Relaxed surfaces of V2NiCl6 (R-3)

Miller indices refer to the conventional cell with roughly a = 6.2 Å, c = 36.3 Å. A slab's termination, or an adsorbate's site, needn't be the most stable one. Unless it was free, the lattice is the bulk crystal's, which may come from another functional.

A (0001) slab (12 Cl, 2 Ni and 4 V atoms, net moment 2 μB), relaxed in r2SCAN+U with the first 6 atoms held:
18
Lattice="6.1888 0 0 -3.0944 5.3596 0 0 0 23.3416" pbc="T T F"
Cl 4.076 0 9.926
Cl 1.057 1.83 9.926
Cl -2.038 3.53 9.926
Cl -1.026 1.785 13.257
Cl 2.061 3.578 13.257
Cl -1.035 5.356 13.257
Cl 2.113 0 7.278
Cl -1.056 1.83 7.278
Cl 2.038 3.53 7.278
V 0 0 8.602
Ni 3.094 1.787 8.602
Ni 0 3.573 8.602
V 0 0 14.659
V 3.094 1.787 14.658
V 0 3.573 14.657
Cl 1.027 1.787 16.06
Cl -2.06 3.577 16.06
Cl 1.033 5.355 16.06

A (1 1 -2 18) slab (84 Cl, 14 Ni and 28 V atoms, net moment 14 μB), relaxed in r2SCAN+U:
126
Lattice="10.7193 0 0 3.5731 22.1683 0 0 0 28.1849" pbc="T T F"
Cl 3.592 7.915 7.414
Cl 7.129 7.916 7.416
Cl 10.719 7.917 7.416
Cl 12.506 18.692 7.629
Cl 5.272 18.809 7.629
Cl 9.02 18.809 7.629
Cl 5.36 4.899 8.919
Cl 1.791 4.951 8.913
Cl 8.93 4.952 8.913
V 1.797 7.417 8.945
V 8.924 7.418 8.947
V 5.36 7.359 8.963
Cl 3.616 15.899 9.075
Cl 7.146 15.904 9.124
Cl 10.677 15.899 9.075
Ni 3.548 18.255 9.066
Ni 10.745 18.255 9.066
V 7.146 18.353 9.102
Cl 3.568 2.304 10.622
Cl 7.152 2.304 10.624
Cl 10.719 2.311 10.628
V 3.57 4.81 10.655
V 7.15 4.81 10.654
V 10.719 4.829 10.655
Cl 3.568 7.312 10.73
Cl 7.15 7.31 10.731
Cl 10.721 7.335 10.717
Cl 5.322 13.368 10.747
Cl 8.971 13.368 10.747
Cl 12.506 13.293 10.784
Ni 5.361 15.793 10.766
Ni 8.931 15.793 10.766
V 12.506 15.777 10.757
Cl 5.294 18.209 10.81
Cl 8.998 18.209 10.81
Cl 12.506 18.269 10.775
Cl 5.363 21.845 12.343
Cl 12.503 21.848 12.346
V 1.788 2.185 12.364
V 5.36 2.184 12.365
V 8.931 2.186 12.367
Cl 1.791 4.681 12.4
Cl 5.36 4.685 12.392
Cl 8.929 4.683 12.4
Cl 7.146 10.736 12.446
Cl 3.616 10.796 12.407
Cl 10.676 10.797 12.407
Ni 3.573 13.218 12.428
V 7.146 13.222 12.433
Ni 10.72 13.218 12.428
Cl 3.613 15.626 12.446
Cl 10.68 15.627 12.446
Cl 7.146 15.701 12.412
Cl 8.932 21.838 12.351
Cl 3.568 2.061 14.106
Cl 7.15 2.059 14.109
Cl 10.721 2.067 14.102
Cl 1.786 8.167 14.113
Cl 5.316 8.232 14.073
Cl 8.977 8.232 14.073
V 1.787 10.646 14.092
Ni 5.36 10.645 14.092
Ni 8.932 10.646 14.093
Cl 5.316 13.059 14.112
Cl 8.976 13.059 14.112
Cl 12.506 13.124 14.072
Cl 3.571 19.224 14.083
Cl 7.143 19.232 14.076
Cl 10.724 19.231 14.079
V 3.573 21.73 14.092
V 7.142 21.73 14.093
V 10.723 21.729 14.092
Cl 3.613 5.665 15.739
Cl 10.68 5.665 15.739
Cl 7.146 10.555 15.739
Cl 7.146 5.591 15.773
Ni 3.573 8.073 15.757
V 7.146 8.069 15.752
Ni 10.72 8.073 15.757
Cl 3.617 10.495 15.778
Cl 10.676 10.495 15.778
Cl 5.364 16.608 15.785
Cl 8.932 16.606 15.792
Cl 12.502 16.61 15.785
V 5.361 19.105 15.818
V 8.932 19.108 15.82
V 12.504 19.106 15.821
Cl 5.363 21.612 15.839
Cl 8.933 21.621 15.834
Cl 12.502 21.615 15.842
Cl 1.786 3.022 17.41
Cl 5.294 3.083 17.375
Cl 8.998 3.083 17.375
V 1.787 5.515 17.427
Ni 5.361 5.499 17.419
Ni 8.931 5.499 17.419
Cl 5.322 7.923 17.438
Cl 8.971 7.923 17.438
Cl 1.787 7.998 17.401
Cl 3.571 13.956 17.468
Cl 7.142 13.981 17.454
Cl 10.724 13.98 17.455
V 3.573 16.463 17.53
V 7.142 16.482 17.531
V 10.723 16.481 17.53
Cl 3.574 18.98 17.557
Cl 7.14 18.987 17.561
Cl 10.724 18.987 17.563
V 7.146 2.938 19.083
Ni 3.548 3.036 19.119
Ni 10.745 3.036 19.119
Cl 3.616 5.392 19.11
Cl 7.146 5.387 19.061
Cl 10.677 5.392 19.11
V 5.369 13.873 19.238
V 8.932 13.932 19.222
V 12.496 13.874 19.24
Cl 5.363 16.339 19.272
Cl 12.502 16.34 19.272
Cl 8.933 16.392 19.266
Cl 5.272 2.482 20.556
Cl 9.02 2.482 20.556
Cl 1.787 2.599 20.556
Cl 3.573 13.374 20.769
Cl 7.163 13.375 20.769
Cl 10.701 13.377 20.771

A (2 -1 -1 12) slab (60 Cl, 10 Ni and 20 V atoms, net moment 10 μB), relaxed in r2SCAN+U:
90
Lattice="10.7193 0 0 3.5731 17.3184 0 0 0 23.7861" pbc="T T F"
Cl 3.568 12.072 7.294
Cl 7.15 12.072 7.297
Cl 10.719 12.053 7.28
Cl 3.574 3.432 7.378
Cl 7.081 3.476 7.429
Cl 10.784 3.477 7.428
Cl 0.088 0.243 7.639
Cl 7.058 0.243 7.641
Cl 3.59 8.705 7.555
Cl 7.129 8.706 7.559
Cl 10.718 8.708 7.563
Cl 3.573 0.276 7.739
V 8.933 1.791 7.726
V 8.922 10.324 7.657
V 12.516 10.323 7.656
V 5.359 10.354 7.701
Ni 1.811 1.787 7.817
Ni 5.335 1.786 7.819
Cl 5.361 14.355 9.446
Cl 8.929 14.362 9.45
Cl 12.507 14.365 9.448
Cl 1.745 5.702 9.542
Cl 5.402 5.701 9.543
Cl 8.933 5.651 9.483
V 3.569 12.649 9.743
V 7.15 12.646 9.747
V 10.719 12.642 9.732
V 3.573 4.037 9.807
Ni 7.148 4.046 9.794
Ni 10.717 4.047 9.793
Cl 8.928 10.915 10.039
Cl 12.511 10.918 10.037
Cl 1.746 2.368 10.09
Cl 5.4 2.368 10.092
Cl 8.933 2.415 10.083
Cl 5.358 10.936 10.081
Cl 3.573 7.874 11.579
Cl 7.107 7.929 11.64
Cl 10.758 7.93 11.639
Cl 3.566 16.639 11.604
Cl 7.152 16.64 11.608
Cl 10.72 16.638 11.61
Ni 1.786 6.261 11.893
Ni 5.36 6.26 11.893
V 8.933 6.26 11.893
V 5.36 14.92 11.893
V 8.933 14.92 11.893
V 12.506 14.919 11.893
Cl 7.107 4.591 12.147
Cl 10.759 4.592 12.146
Cl 3.573 4.647 12.207
Cl 3.567 13.199 12.178
Cl 7.153 13.2 12.182
Cl 10.718 13.202 12.176
Cl 1.789 1.585 13.705
Cl 5.354 1.603 13.749
Cl 8.937 1.606 13.747
Cl 8.932 10.106 13.703
Cl 5.4 10.153 13.697
Cl 12.466 10.153 13.694
V 3.573 8.484 13.979
Ni 7.148 8.474 13.993
Ni 10.718 8.475 13.992
V 3.569 17.193 14.039
V 7.15 17.191 14.043
V 10.72 17.197 14.054
Cl 1.744 6.82 14.243
Cl 5.402 6.819 14.244
Cl 8.933 6.87 14.303
Cl 5.358 15.484 14.34
Cl 8.931 15.475 14.338
Cl 12.509 15.477 14.336
Ni 5.335 10.734 15.969
Ni 12.53 10.735 15.967
Cl 3.573 12.245 16.047
V 1.787 2.167 16.085
V 5.349 2.198 16.13
V 8.944 2.197 16.129
V 8.933 10.73 16.06
Cl 7.058 12.278 16.147
Cl 10.807 12.278 16.145
Cl 3.556 3.816 16.231
Cl 7.147 3.813 16.223
Cl 10.736 3.815 16.227
Cl 7.081 9.044 16.358
Cl 10.784 9.045 16.357
Cl 3.573 9.089 16.408
Cl 3.578 0.449 16.492
Cl 10.715 0.449 16.49
Cl 7.146 0.468 16.506

A (0 1 -1 11) slab (48 Cl, 8 Ni and 16 V atoms, net moment 8 μB), relaxed in r2SCAN+U with the first 31 atoms held:
72
Lattice="6.1888 0 0 3.0944 23.0852 0 0 0 27.6629" pbc="T T F"
Cl 5.163 23.029 11.432
V 3.094 2.201 11.686
Cl 4.127 4.454 11.946
Cl 5.132 10.806 11.944
Ni 6.189 12.984 12.156
Cl 7.17 15.199 12.345
Cl 8.248 21.506 12.37
V 6.189 0.681 12.625
Cl 1.035 2.941 12.879
Cl 2.113 9.248 12.904
Ni 3.094 11.463 13.093
Cl 4.151 13.641 13.305
Cl 5.156 19.993 13.303
V 6.189 22.246 13.563
Cl 4.12 1.418 13.818
Cl 5.132 7.69 13.865
V 6.189 9.942 14.031
Cl 7.245 12.194 14.197
Cl 8.257 18.466 14.244
V 3.094 20.723 14.498
Cl 2.038 6.243 14.756
Cl 4.127 22.976 14.758
Ni 3.094 8.421 14.968
Cl 4.076 10.636 15.157
Cl 5.153 16.943 15.183
V 6.189 19.203 15.437
Cl 5.207 4.685 15.717
Cl 7.224 21.463 15.691
Ni 6.189 6.9 15.905
Cl 7.245 9.078 16.117
Cl 8.25 15.43 16.115
Cl 8.182 18.318 7.331
Cl 1.981 6.236 7.758
Cl 5.1 16.7 8.207
V 6.18 18.825 8.532
Cl 5.148 4.549 8.612
V 6.191 6.69 9.024
Cl 8.208 15.335 9.142
Ni 3.087 17.559 9.308
Cl 4.173 19.671 9.509
Cl 2.069 3.063 9.573
V 3.098 5.376 9.805
Cl 4.211 7.583 10.027
Cl 5.202 13.772 10.092
Ni 6.183 15.972 10.29
Cl 5.165 1.487 10.485
Cl 7.265 18.162 10.568
V 6.19 3.745 10.766
Cl 1.043 6.02 11.094
Cl 2.034 12.239 11.052
V 3.091 14.491 11.217
Cl 4.162 16.722 11.37
V 3.093 17.669 16.382
Cl 2.012 3.19 16.535
Cl 4.118 19.932 16.634
V 3.108 5.426 16.82
Cl 4.159 7.662 17.009
Cl 5.145 13.86 16.966
V 6.186 16.136 17.296
Cl 7.212 18.392 17.576
Cl 4.981 1.749 17.695
Ni 6.203 3.82 17.802
Cl 1 6.076 17.958
Cl 1.976 12.296 18.031
V 3.09 14.502 18.257
Ni 3.11 2.676 18.509
Cl 4.12 16.812 18.493
Cl 4.208 4.672 18.943
V 6.186 13.19 19.037
Cl 7.23 15.33 19.449
Cl 1.239 2.991 19.701
Cl 4.206 13.638 20.302
